Relaxed point defects in LiP3H2 (P21/c)

Each is one defect in a periodic cell, named by the atoms that it adds and removes. Nearby atoms may have rearranged, and its site needn't be the most stable one. Unless it was free, the lattice is the bulk crystal's, which may come from another functional.

P in place of one H atom (H23Li12P37, charge -1, atomic moments summing to 0.5 μB), loosely relaxed in r2SCAN:
72
Lattice="0 10.1943 0 7.8935 0 7.2733 9.0622 0 -7.3243" pbc="T T T"
H 9.246 0.154 -5.94
Li 10.237 4.006 -5.579
P 8.078 0.863 -5.531
H 7.386 5.349 -5.364
P 8.62 6.046 -5.432
P 10.987 1.436 -4.187
P 9.048 2.265 -4.141
P 12.101 3.279 -3.949
H 9.099 8.212 -3.88
P 6.105 2.712 -3.798
H 4.986 1.915 -3.403
P 8.437 7.032 -3.442
P 6.355 7.729 -3.365
P 11.988 7.775 -3.343
H 7.279 4.602 -2.228
Li 7.886 1.458 -2.028
P 5.999 4.007 -2.045
P 11.769 4.1 -1.884
H 13.022 4.773 -1.869
Li 4.777 6.267 -1.865
Li 10.402 6.272 -1.899
P 6.766 9.306 -1.912
Li 13.832 1.25 -1.77
P 12.41 9.269 -1.814
H 5.442 9.805 -1.794
Li 2.617 1.242 -1.694
H 11.112 9.821 -1.668
P 0.921 2.715 -0.393
H 7.407 7.161 -0.382
P 12.194 2.639 -0.338
P 6.557 2.8 -0.288
H 13.105 7.11 -0.316
P 10.138 1.863 -0.218
P 15.846 1.93 -0.185
H 1.848 7.103 -0.224
P 4.586 1.925 0.004
P 6.786 8.344 0.106
H 9.459 3.031 0.228
P 1.154 8.258 0.23
P 12.428 8.26 0.175
P 10.371 7.514 0.326
P 16.045 7.502 0.29
P 4.7 7.686 0.305
H 15.167 3.048 0.367
H 3.835 3.002 0.566
H 11.429 0.402 1.734
Li 8.738 8.998 1.732
Li 14.406 8.998 1.73
H 6.286 0.689 1.814
P 10.121 0.951 1.819
Li 6.575 4.084 1.849
P 5.162 6.211 1.829
H 9.541 5.424 1.925
H 3.911 5.539 1.905
P 10.82 6.037 1.864
Li 3.073 9.328 1.939
P 4.905 0.979 2.004
Li 12.23 3.821 1.962
P 10.48 2.482 3.325
P 5.123 2.617 3.43
P 8.398 3.128 3.358
H 11.368 8.186 3.413
H 5.652 8.327 3.467
H 7.732 1.945 3.781
P 10.682 7.022 3.859
P 5.011 7.117 3.858
P 8.622 7.771 3.969
H 9.554 4.75 5.207
P 8.278 4.137 5.331
Li 6.966 6.315 5.375
P 9.098 9.244 5.507
H 7.819 9.849 5.63

H in place of one Li atom (H25Li11P36, charge -2), loosely relaxed in r2SCAN:
72
Lattice="0 10.1943 0 7.8935 0 7.2733 9.0622 0 -7.3243" pbc="T T T"
H 9.592 9.846 -6.503
P 8.47 5.828 -5.555
Li 7.043 9.037 -5.557
P 8.935 0.533 -5.542
H 7.181 5.247 -5.457
Li 9.913 3.674 -5.41
H 9.044 8.07 -4.182
P 8.17 2.838 -3.85
P 11.872 3.27 -3.707
P 6.174 3.463 -3.554
P 8.415 6.922 -3.612
P 6.37 7.728 -3.435
P 11.998 7.826 -3.385
H 11.186 2.121 -3.223
H 5.486 2.277 -3.175
H 8.372 2.102 -2.645
Li 10.366 6.337 -1.98
P 7.063 9.244 -2.008
H 5.925 10.094 -1.995
Li 4.683 6.444 -1.882
P 12.544 9.294 -1.873
H 13.138 4.847 -1.833
H 11.298 9.972 -1.779
Li 2.555 1.158 -1.714
P 11.856 4.249 -1.707
Li 14.014 1.282 -1.607
P 5.986 4.291 -1.476
H 7.256 4.92 -1.5
H 1.671 6.653 -0.633
P 0.977 2.663 -0.405
P 10.37 1.783 -0.268
H 7.3 7.182 -0.273
P 12.356 2.743 -0.213
H 13.106 7.201 -0.248
P 6.488 2.658 -0.138
P 16.056 1.642 0.019
P 4.436 1.938 -0.011
H 9.505 2.878 0.003
P 1.145 7.797 0.041
P 6.729 8.445 0.049
P 15.98 7.275 0.136
P 10.35 7.624 0.218
P 4.613 7.847 0.224
P 12.422 8.382 0.151
H 3.713 3.079 0.437
H 15.387 2.635 0.792
P 5.025 6.245 1.641
Li 8.703 9.074 1.632
H 9.488 5.486 1.743
H 3.737 5.649 1.713
P 10.777 6.08 1.694
Li 2.744 9.139 1.727
H 11.453 0.333 1.803
P 10.177 0.954 1.776
H 5.675 0.41 1.886
Li 6.381 4.006 1.928
P 4.384 0.989 2.002
Li 12.198 3.952 2.004
P 10.505 2.456 3.312
P 8.432 3.151 3.338
H 11.335 8.179 3.296
H 5.667 8.266 3.327
P 4.87 2.536 3.471
H 7.739 1.969 3.723
P 10.643 7.008 3.711
P 4.976 7.082 3.707
P 8.586 7.745 3.812
H 9.508 4.764 5.225
Li 6.92 6.219 5.203
P 8.261 4.091 5.336
P 9.061 9.07 5.482
H 7.769 9.623 5.68

H in place of one Li atom (H25Li11P36, charge -4), loosely relaxed in r2SCAN:
72
Lattice="0 10.1943 0 7.8935 0 7.2733 9.0622 0 -7.3243" pbc="T T T"
H 9.276 9.889 -6.523
P 8.517 0.551 -5.615
P 8.559 5.895 -5.469
Li 9.912 3.755 -5.355
H 7.264 5.332 -5.346
P 8.032 2.763 -4.048
H 9.207 8.08 -4.021
P 11.827 3.359 -3.659
P 6.168 3.664 -3.545
P 8.535 6.943 -3.49
P 12.033 7.472 -3.465
P 6.503 7.768 -3.296
H 11.108 2.203 -3.243
H 5.426 2.541 -3.093
P 12.597 9.572 -3.097
H 8.225 2.002 -2.858
H 11.335 10.004 -2.609
H 6.027 10.109 -1.86
Li 4.8 6.469 -1.846
P 7.165 9.26 -1.846
Li 2.588 1.215 -1.688
H 13.109 4.811 -1.703
Li 10.502 6.466 -1.747
Li 13.854 1.065 -1.63
P 11.828 4.214 -1.599
H 7.539 4.992 -1.519
P 6.231 4.439 -1.441
H 12.907 7.635 -0.605
H 1.761 6.834 -0.41
P 10.401 1.621 -0.26
P 0.965 2.647 -0.325
P 4.489 2.151 -0.188
P 12.36 2.638 -0.186
P 6.593 2.699 -0.216
P 15.943 1.724 -0.099
H 7.419 7.22 -0.1
H 9.538 2.733 -0.026
H 3.84 3.37 0.161
P 16.005 7.323 0.23
P 1.141 7.987 0.172
P 6.773 8.451 0.196
P 4.692 7.741 0.311
P 10.355 7.675 0.416
P 12.356 8.465 0.409
H 15.274 2.784 0.578
H 3.946 5.4 1.605
P 5.201 6.058 1.608
H 5.181 0.33 1.721
Li 14.54 8.949 1.686
P 10.152 0.879 1.812
P 4.031 1.151 1.814
P 10.637 5.982 1.793
Li 8.715 9.016 1.772
H 11.414 0.232 1.875
Li 6.452 3.838 1.943
Li 2.885 8.962 1.855
Li 12.124 3.944 1.994
H 9.328 5.424 1.983
P 10.495 2.405 3.32
H 11.432 8.024 3.254
P 4.756 2.503 3.399
P 8.411 3.063 3.425
H 5.674 7.99 3.388
P 5.011 6.774 3.712
P 10.704 6.919 3.795
H 7.768 1.896 3.927
P 8.667 7.718 3.937
H 9.624 4.703 5.24
Li 6.998 6.209 5.302
P 8.352 4.086 5.394
P 9.112 9.122 5.533
H 7.825 9.707 5.642

H in place of one Li atom (H25Li11P36, charge -1, atomic moments summing to 0.4 μB), loosely relaxed in r2SCAN:
72
Lattice="0 10.1943 0 7.8935 0 7.2733 9.0622 0 -7.3243" pbc="T T T"
H 9.294 0.206 -5.916
P 8.005 0.763 -5.636
Li 10.114 3.972 -5.517
H 7.33 5.309 -5.463
P 8.568 5.998 -5.544
P 8.328 2.635 -4.279
H 9.084 8.112 -3.938
P 11.921 3.262 -3.784
P 6.374 3.39 -3.728
P 8.422 6.922 -3.524
H 11.226 2.098 -3.355
P 6.355 7.648 -3.359
P 11.995 7.713 -3.382
H 5.824 2.14 -3.335
H 8.607 1.877 -3.102
P 6.953 9.22 -1.95
Li 10.364 6.274 -1.909
P 12.446 9.229 -1.885
H 5.735 9.949 -1.919
Li 2.571 1.182 -1.756
Li 13.857 1.228 -1.758
P 11.843 4.184 -1.752
H 13.121 4.796 -1.843
Li 4.767 6.27 -1.843
H 11.163 9.833 -1.785
P 6.175 4.157 -1.539
H 7.474 4.723 -1.51
P 10.272 1.794 -0.264
P 0.933 2.617 -0.345
P 12.294 2.671 -0.262
H 1.716 7.06 -0.333
H 13.034 7.098 -0.333
P 15.825 1.907 -0.226
P 6.526 2.517 -0.183
H 7.359 7.158 -0.242
P 4.433 1.937 -0.078
H 9.482 2.931 0.069
P 1.053 8.229 0.147
P 12.382 8.275 0.126
P 6.726 8.384 0.109
P 15.95 7.485 0.225
P 10.313 7.559 0.289
P 4.646 7.678 0.261
H 15.204 3.031 0.418
H 3.763 3.107 0.391
P 5.103 6.132 1.727
Li 14.375 8.912 1.711
Li 8.691 9.047 1.702
H 11.428 0.35 1.772
H 5.656 0.377 1.787
P 10.15 0.969 1.799
H 3.826 5.511 1.808
P 10.811 6.056 1.788
Li 2.977 9.005 1.763
P 4.376 0.975 1.928
Li 6.485 3.937 1.874
Li 12.27 3.92 1.946
H 9.549 5.409 1.856
P 10.586 2.478 3.314
P 4.907 2.505 3.392
P 8.521 3.217 3.404
H 5.658 8.222 3.37
H 11.363 8.156 3.418
H 7.819 2.045 3.802
P 5.008 7.023 3.777
P 10.667 6.979 3.811
P 8.603 7.714 3.894
Li 6.971 6.266 5.335
P 8.387 4.127 5.429
H 9.658 4.757 5.389
P 9.019 9.212 5.42
H 7.727 9.793 5.499

H in place of one P atom (H25Li12P35, charge +2), loosely relaxed in r2SCAN:
72
Lattice="0 10.1943 0 7.8935 0 7.2733 9.0622 0 -7.3243" pbc="T T T"
P 8.729 6.014 -5.782
H 7.448 5.433 -5.586
Li 10.097 3.86 -5.493
H 9.008 0.536 -5.272
P 7.748 1.194 -5.32
H 9.26 8.131 -4.132
P 8.289 2.777 -3.882
P 11.938 3.121 -3.828
P 6.281 3.684 -3.799
P 8.874 6.838 -3.696
P 6.741 7.267 -3.468
H 11.26 1.948 -3.384
P 12.069 7.757 -3.389
H 5.638 2.886 -2.813
P 6.194 5.396 -2.407
Li 8.626 0.953 -2.102
H 5.597 9.344 -1.984
H 13.228 4.59 -1.897
Li 10.602 6.226 -1.903
P 6.922 8.843 -1.899
Li 2.614 1.142 -1.849
P 11.905 4.076 -1.812
P 12.467 9.218 -1.828
Li 13.929 1.102 -1.739
H 11.18 9.816 -1.75
H 7.344 5.244 -1.584
Li 3.932 6.003 -1.521
P 1.011 2.52 -0.296
P 12.265 2.537 -0.323
H 13.025 7.042 -0.317
H 1.792 7.279 -0.269
P 10.185 1.842 -0.226
P 15.861 1.896 -0.156
P 4.548 1.959 -0.177
H 5.858 2.511 -0.235
H 7.367 6.839 -0.078
H 15.243 3.154 0.097
P 12.351 8.205 0.149
P 1.086 8.466 0.085
H 9.491 3.013 0.195
P 10.275 7.51 0.242
P 16.017 7.638 0.197
P 6.744 8.094 0.177
H 3.917 3.15 0.262
P 4.624 7.535 0.324
Li 14.329 9.045 1.569
H 11.399 0.29 1.691
H 5.853 0.417 1.69
P 10.706 5.976 1.726
Li 8.709 8.963 1.715
P 10.119 0.897 1.791
P 4.555 0.972 1.833
Li 12.151 3.876 1.797
H 9.416 5.385 1.808
Li 3.05 9.085 1.761
P 5.044 6.049 1.856
H 3.737 5.508 1.999
Li 6.499 4.041 2.279
P 10.601 2.424 3.265
H 11.375 8.066 3.339
H 5.75 8.2 3.34
P 4.944 2.415 3.405
P 8.52 3.071 3.464
P 10.63 6.923 3.742
P 5.072 7.052 3.84
H 7.891 1.88 3.922
P 8.584 7.671 3.868
P 9.045 9.261 5.278
H 7.766 9.873 5.338
H 9.725 4.637 5.357
Li 7.026 6.257 5.391
P 8.439 4.038 5.48

H in place of one P atom (H25Li12P35, charge -2), loosely relaxed in r2SCAN:
72
Lattice="0 10.1943 0 7.8935 0 7.2733 9.0622 0 -7.3243" pbc="T T T"
H 9.249 10.156 -6.286
P 8.234 0.725 -5.639
P 8.765 5.953 -5.206
H 7.572 5.185 -5.098
Li 10.428 3.815 -4.565
H 10.684 0.84 -4.414
P 9.493 1.575 -4.088
P 6.353 2.836 -3.908
H 12.741 2.875 -3.907
H 9.066 8.283 -3.843
H 5.177 2.063 -3.669
P 8.457 7.104 -3.332
P 6.347 7.714 -3.327
P 12.014 7.913 -3.322
H 12.781 4.795 -2.371
Li 8.019 1.338 -2.092
P 6.133 3.976 -2.056
P 11.46 4.335 -2.115
H 7.403 4.613 -2.096
Li 4.798 6.168 -1.895
P 6.72 9.267 -1.842
P 12.48 9.442 -1.837
H 11.185 10.024 -1.762
Li 2.472 1.304 -1.733
Li 13.827 1.49 -1.746
Li 10.455 6.5 -1.74
H 5.401 9.782 -1.724
P 12.109 2.942 -0.498
H 1.817 6.952 -0.383
P 10.175 1.962 -0.28
P 6.558 2.669 -0.333
H 7.453 7.164 -0.285
H 13.032 7.271 -0.325
P 4.519 1.916 -0.215
P 1 2.85 -0.205
P 15.92 2.076 -0.1
H 9.335 3.059 0.083
P 1.148 8.054 0.216
P 6.738 8.304 0.176
P 12.439 8.465 0.173
H 3.812 3.055 0.261
P 4.69 7.521 0.313
P 16.071 7.266 0.414
P 10.369 7.77 0.406
H 15.246 3.087 0.636
H 5.737 0.297 1.602
H 11.422 0.524 1.714
Li 14.506 8.953 1.741
P 4.481 0.935 1.78
P 10.136 1.122 1.779
P 10.875 6.209 1.838
Li 3.019 9.043 1.753
Li 8.709 9.174 1.784
Li 6.52 3.922 1.861
Li 12.318 3.906 1.878
H 9.619 5.549 1.876
P 5.109 6.106 1.915
H 3.826 5.508 2.01
P 5.027 2.417 3.252
P 10.54 2.601 3.331
H 5.695 8.295 3.395
P 8.46 3.252 3.473
H 11.36 8.284 3.521
H 7.812 2.076 3.935
P 10.681 7.087 3.881
P 5.003 7.152 3.885
P 8.601 7.796 3.961
H 9.649 4.878 5.333
Li 6.942 6.279 5.409
P 8.391 4.232 5.474
P 8.995 9.204 5.578
H 7.686 9.73 5.744

H in place of one P atom (H25Li12P35, charge +1, atomic moments summing to 0.5 μB), loosely relaxed in r2SCAN:
72
Lattice="0 10.1943 0 7.8935 0 7.2733 9.0622 0 -7.3243" pbc="T T T"
H 9.167 0.362 -5.502
P 7.897 0.996 -5.459
Li 9.978 3.961 -5.469
P 8.526 6.072 -5.55
H 7.239 5.487 -5.438
P 8.383 2.513 -3.963
H 9.106 8.234 -4.017
P 11.907 3.211 -3.857
P 6.297 3.147 -3.754
H 11.266 2.004 -3.462
P 8.512 7.034 -3.531
P 6.435 7.727 -3.37
P 12.019 7.719 -3.409
H 5.701 2.047 -3.074
Li 8.69 0.881 -2.087
P 6.239 4.547 -2.079
H 13.035 4.738 -1.881
Li 10.405 6.285 -1.944
Li 4.695 6.472 -1.924
P 6.89 9.235 -1.865
P 12.469 9.212 -1.886
Li 2.587 1.152 -1.788
Li 13.878 1.175 -1.757
P 11.755 4.128 -1.83
H 7.632 4.625 -1.78
H 11.178 9.796 -1.787
H 5.635 9.896 -1.799
P 1.008 2.619 -0.304
P 12.209 2.616 -0.335
H 7.412 7.136 -0.251
H 13.069 7.084 -0.323
H 1.772 7.156 -0.276
P 10.167 1.832 -0.201
P 15.893 1.895 -0.217
H 5.931 2.27 -0.234
P 4.563 1.88 -0.129
P 1.074 8.326 0.143
P 12.39 8.252 0.123
H 9.415 2.964 0.225
H 15.219 3.079 0.199
P 10.323 7.535 0.246
P 15.969 7.581 0.222
P 6.768 8.334 0.164
H 4.101 3.16 0.253
P 4.676 7.68 0.272
H 11.45 0.323 1.701
P 5.077 6.118 1.734
Li 8.734 8.971 1.743
Li 14.351 9.033 1.666
H 5.812 0.401 1.832
P 10.154 0.893 1.819
H 9.499 5.415 1.837
H 3.782 5.536 1.791
P 10.776 6.032 1.757
Li 3.029 9.065 1.764
P 4.52 0.983 1.925
Li 12.202 3.866 1.872
Li 6.505 4.066 2.171
P 10.598 2.425 3.299
H 11.317 8.197 3.284
P 4.923 2.52 3.409
P 8.52 3.098 3.442
H 5.718 8.159 3.382
P 5.019 6.989 3.787
P 10.67 7.017 3.753
H 7.86 1.923 3.899
P 8.589 7.682 3.903
H 9.72 4.699 5.325
P 8.438 4.097 5.439
Li 6.992 6.248 5.385
P 9.031 9.224 5.378
H 7.747 9.828 5.46

H in place of one P atom (H25Li12P35, charge -1, atomic moments summing to 0.4 μB), loosely relaxed in r2SCAN:
72
Lattice="0 10.1943 0 7.8935 0 7.2733 9.0622 0 -7.3243" pbc="T T T"
H 9.293 0.009 -6.135
P 8.279 0.803 -5.523
Li 9.948 3.85 -5.492
P 8.543 5.985 -5.39
H 7.28 5.342 -5.276
H 10.759 1.123 -4.415
P 9.558 1.842 -4.088
H 12.653 3.021 -3.98
P 6.394 2.912 -3.851
H 9.104 8.188 -3.924
H 5.236 2.111 -3.614
P 8.446 7.028 -3.429
P 6.363 7.721 -3.351
P 12.035 7.867 -3.321
Li 8.018 1.419 -2.143
P 6.154 4.009 -1.968
H 7.427 4.643 -1.984
Li 4.81 6.207 -1.875
P 6.787 9.291 -1.895
Li 13.863 1.431 -1.773
Li 10.479 6.395 -1.85
P 12.473 9.386 -1.821
H 5.479 9.836 -1.809
Li 2.56 1.18 -1.749
H 13.269 4.646 -1.682
H 11.181 9.97 -1.748
P 11.892 4.319 -1.553
P 0.983 2.717 -0.382
P 6.587 2.644 -0.291
H 1.765 6.945 -0.332
H 7.408 7.179 -0.309
H 13.088 7.263 -0.264
P 4.543 1.886 -0.184
P 10.126 1.924 -0.178
P 12.173 2.717 -0.205
P 15.899 1.994 -0.107
P 6.739 8.354 0.135
H 3.823 3.043 0.223
P 1.127 8.099 0.202
P 12.422 8.434 0.195
H 9.42 3.08 0.252
P 16.001 7.423 0.31
P 4.672 7.626 0.279
P 10.37 7.657 0.35
H 15.29 3.098 0.552
H 5.736 0.38 1.772
H 11.367 0.423 1.754
P 10.068 0.993 1.842
Li 6.483 3.977 1.832
P 10.877 6.13 1.83
P 5.097 6.161 1.833
Li 14.488 9.046 1.766
Li 3.009 9.078 1.774
Li 8.681 9.052 1.765
P 4.463 1.002 1.856
H 9.62 5.469 1.861
H 3.806 5.586 1.939
Li 12.311 3.9 2.132
P 4.935 2.558 3.29
P 10.477 2.504 3.353
P 8.409 3.208 3.397
H 5.699 8.322 3.373
H 11.364 8.215 3.497
H 7.717 2.039 3.815
P 5.035 7.152 3.835
P 10.681 7.021 3.86
P 8.612 7.744 3.955
H 9.583 4.812 5.244
P 8.318 4.179 5.387
Li 6.933 6.293 5.373
P 9.034 9.185 5.528
H 7.737 9.746 5.674

One H vacancy (H47Li24P72, charge -1), relaxed in r2SCAN:
143
Lattice="-1.1687 0 14.5976 -7.8935 10.1943 -7.2733 -7.8935 -10.1943 -7.2733" pbc="T T T"
P -12.92 3.203 -11.057
P -12.831 -2.485 -10.624
H -13.595 2.024 -10.638
P -12.384 -0.971 -9.124
H -11.733 4.736 -9.104
H -13.664 -0.361 -9.046
Li -10.95 1.178 -8.998
H -11.787 -3.073 -7.525
P -12.563 2.607 -7.529
P -8.979 -8.313 -7.44
P -14.637 1.892 -7.407
P -8.976 1.912 -7.423
P -12.468 -1.898 -7.099
H -9.648 -7.133 -7.009
P -8.885 -2.615 -6.982
H -9.652 3.09 -6.996
P -8.888 7.57 -6.988
H -7.786 -9.858 -5.513
P -8.437 -4.113 -5.456
Li -10.496 -1.161 -5.524
H -13.433 0.361 -5.458
H -7.786 0.377 -5.479
P -8.436 6.065 -5.48
Li -7.025 -6.285 -5.363
H -9.712 -4.733 -5.37
P -14.716 0.965 -5.381
P -9.068 0.982 -5.399
Li -12.662 3.915 -5.356
Li -6.978 3.925 -5.367
H -9.715 5.453 -5.402
P -8.605 -7.718 -3.929
H -7.86 -1.97 -3.923
P -14.262 2.48 -3.879
P -8.613 2.492 -3.895
H -7.846 8.172 -3.885
H -13.481 -2.045 -3.845
P -10.682 3.209 -3.765
P -5.026 3.195 -3.778
P -10.658 -6.96 -3.651
P -8.528 -3.139 -3.456
P -8.523 6.996 -3.456
H -5.709 2.02 -3.353
P -4.963 -2.522 -3.333
P -10.603 -2.429 -3.344
H -11.355 2.031 -3.338
Li -6.681 -3.997 -1.855
P -4.498 -0.991 -1.855
Li -6.544 6.268 -1.869
P -5.117 -6.073 -1.755
Li -12.061 -4.026 -1.842
P -15.785 -0.979 -1.817
P -10.147 -0.938 -1.829
H -5.777 -0.378 -1.775
P -5.109 4.117 -1.75
H -9.486 4.746 -1.818
H -3.831 4.732 -1.829
Li -8.742 -8.941 -1.731
P -10.529 -5.972 -1.716
H -11.425 -0.327 -1.737
Li -14.359 1.176 -1.698
Li -8.698 1.183 -1.711
Li -3.062 1.174 -1.744
P -10.766 4.136 -1.74
P -10.279 -7.548 -0.253
H -9.572 -3.077 -0.272
H -3.908 -3.09 -0.25
P -10.315 2.624 -0.238
P -4.664 2.611 -0.242
H -9.554 7.117 -0.239
P -12.384 1.905 -0.111
P -6.734 1.898 -0.127
P -10.223 -1.896 0.183
P -4.579 -1.911 0.176
H -7.419 -7.125 0.287
P -12.298 -2.609 0.3
P -6.651 -2.625 0.302
H -13.06 3.08 0.32
H -7.403 3.076 0.307
P -6.639 7.568 0.314
P -11.839 -4.124 1.8
P -6.202 -4.131 1.808
Li -13.903 -1.184 1.786
Li -8.266 -1.189 1.771
Li -2.602 -1.161 1.759
H -5.555 0.347 1.812
H -11.189 0.363 1.83
P -11.844 6.064 1.82
P -6.164 6.057 1.818
Li -8.254 9.018 1.777
Li -10.408 -6.299 1.892
H -13.117 -4.741 1.881
H -7.483 -4.741 1.886
P -12.47 0.971 1.913
P -6.834 0.958 1.893
P -1.165 0.959 1.861
Li -10.399 3.922 1.949
H -7.44 5.437 1.891
Li -4.669 3.902 1.996
H -11.261 -2.028 3.414
H -5.604 -2.029 3.399
P -12.015 2.484 3.417
P -6.359 2.465 3.395
P -8.436 -6.983 3.516
P -8.427 3.19 3.523
P -11.934 -3.209 3.834
P -6.282 -3.202 3.833
P -6.257 6.968 3.85
H -9.115 -8.159 3.94
P -2.696 -2.472 3.945
H -3.417 2.004 3.931
P -8.347 -2.474 3.967
H -9.11 2.019 3.955
P -8.327 7.701 3.955
Li -9.961 -3.925 5.436
Li -4.307 -3.908 5.416
P -2.233 -0.957 5.447
Li -9.95 6.268 5.425
P -8.516 -6.072 5.549
H -7.236 -5.46 5.473
P -7.883 -0.964 5.471
H -9.161 -0.349 5.546
H -3.513 -0.348 5.526
P -8.507 4.124 5.544
H -7.223 4.727 5.468
H -9.171 9.826 5.53
Li -6.404 1.193 5.601
P -8.075 -7.592 7.046
H -7.306 -3.072 7.066
P -8.072 2.615 7.051
H -7.311 7.103 7.055
P -4.454 1.921 7.15
P -7.981 -1.895 7.495
P -2.327 -1.898 7.466
P -7.984 8.282 7.479
P -4.399 -2.612 7.599
H -5.131 3.092 7.589
Li -6.009 -1.176 9.093
H -3.309 0.357 9.104
H -5.231 -4.743 9.163
P -4.591 0.965 9.166
H -3.381 -2.032 10.705
P -4.129 2.47 10.681
P -4.051 -3.214 11.124

One Li vacancy (H48Li23P72, charge -1), loosely relaxed in r2SCAN:
143
Lattice="-1.1687 0 14.5976 -7.8935 10.1943 -7.2733 -7.8935 -10.1943 -7.2733" pbc="T T T"
P -12.926 3.211 -11.044
P -12.832 -2.479 -10.619
H -13.607 2.037 -10.618
P -12.378 -0.972 -9.115
H -11.725 4.748 -9.101
H -13.656 -0.357 -9.032
Li -10.963 1.196 -8.988
H -11.791 -3.085 -7.522
P -14.551 1.72 -7.488
P -12.544 2.629 -7.507
P -8.969 -8.304 -7.432
P -8.989 1.888 -7.415
P -12.467 -1.909 -7.095
H -9.64 -7.12 -7.017
P -8.891 -2.618 -6.989
H -9.657 3.067 -6.982
P -8.888 7.576 -7.005
H -7.764 -9.818 -5.481
P -8.442 -4.136 -5.492
Li -10.508 -1.186 -5.512
H -7.787 0.355 -5.472
H -9.724 5.431 -5.455
P -8.446 6.047 -5.516
Li -7.024 -6.301 -5.371
H -9.722 -4.747 -5.416
H -13.422 0.324 -5.407
P -14.69 0.962 -5.402
P -9.069 0.961 -5.388
Li -6.993 3.915 -5.367
Li -12.646 3.93 -5.348
P -8.578 -7.717 -3.869
H -13.49 -2.037 -3.864
H -7.855 -2.035 -3.891
P -14.259 2.494 -3.904
P -8.608 2.474 -3.888
H -7.86 8.121 -3.894
P -10.641 -7.013 -3.752
P -10.676 3.198 -3.754
P -5.035 3.212 -3.76
P -8.526 -3.214 -3.464
P -8.542 6.943 -3.482
P -10.595 -2.496 -3.327
P -4.943 -2.489 -3.349
H -11.352 2.021 -3.328
H -5.715 2.037 -3.333
Li -6.555 -3.94 -1.87
P -4.482 -0.968 -1.855
Li -6.569 6.282 -1.877
H -9.488 -5.507 -1.75
Li -12.186 -3.971 -1.848
P -15.783 -0.972 -1.826
P -10.136 -0.979 -1.833
H -11.415 -0.366 -1.754
H -5.761 -0.357 -1.776
H -9.475 4.728 -1.8
H -3.839 4.744 -1.81
P -10.764 -6.127 -1.701
P -5.107 -6.067 -1.739
Li -14.361 1.192 -1.724
Li -8.7 1.169 -1.705
Li -3.042 1.181 -1.721
P -10.758 4.121 -1.726
P -5.119 4.133 -1.732
P -10.372 -7.636 -0.205
H -9.555 -3.083 -0.23
H -3.894 -3.059 -0.246
P -10.316 2.602 -0.23
P -4.664 2.613 -0.239
H -9.562 7.123 -0.232
P -12.387 1.886 -0.109
P -6.734 1.895 -0.117
H -7.471 -7.34 0.07
P -10.226 -1.903 0.194
P -4.567 -1.88 0.178
P -12.299 -2.614 0.318
P -6.634 -2.607 0.304
H -13.057 3.069 0.312
H -7.41 3.072 0.309
P -6.643 7.57 0.313
Li -8.268 9.044 1.741
P -11.849 -4.124 1.821
P -6.177 -4.116 1.806
Li -13.926 -1.173 1.797
Li -8.253 -1.182 1.776
Li -2.566 -1.16 1.787
H -11.202 0.358 1.845
H -5.542 0.357 1.831
P -11.855 6.082 1.797
P -6.177 6.056 1.809
Li -10.434 -6.288 1.912
H -7.445 -4.752 1.874
H -13.133 -4.727 1.902
P -12.481 0.971 1.924
P -6.822 0.965 1.908
P -1.142 1 1.9
Li -10.417 3.929 1.943
H -7.455 5.44 1.884
Li -4.713 3.91 1.96
H -11.26 -2.022 3.419
H -5.6 -2.017 3.416
P -12.022 2.49 3.42
P -6.371 2.477 3.408
P -8.434 -6.979 3.488
P -8.439 3.197 3.529
P -11.936 -3.199 3.846
P -6.277 -3.197 3.831
P -6.274 6.982 3.834
H -9.108 -8.157 3.915
P -2.699 -2.489 3.945
H -3.427 1.992 3.91
P -8.341 7.713 3.942
P -8.35 -2.482 3.956
H -9.116 2.02 3.951
H -7.239 -5.452 5.438
Li -9.962 -3.928 5.427
Li -4.293 -3.912 5.413
P -2.092 -0.967 5.402
Li -9.962 6.279 5.415
P -8.518 -6.066 5.52
P -7.898 -0.969 5.458
H -9.18 -0.363 5.533
H -3.311 -0.242 5.457
H -7.253 4.728 5.483
H -9.167 9.836 5.524
Li -6.44 1.175 5.601
P -8.534 4.117 5.557
P -8.072 -7.578 7.024
H -7.31 7.113 7.044
H -7.316 -3.078 7.052
P -8.086 2.6 7.057
P -4.568 1.963 7.21
P -2.331 -1.873 7.429
P -7.99 -1.901 7.482
P -7.986 8.29 7.471
P -4.395 -2.59 7.579
H -5.261 3.115 7.687
Li -6.016 -1.185 9.066
H -3.345 0.375 9.091
H -5.239 -4.729 9.153
P -4.625 0.978 9.203
H -3.369 -2.017 10.68
P -4.138 2.486 10.705
P -4.039 -3.199 11.102
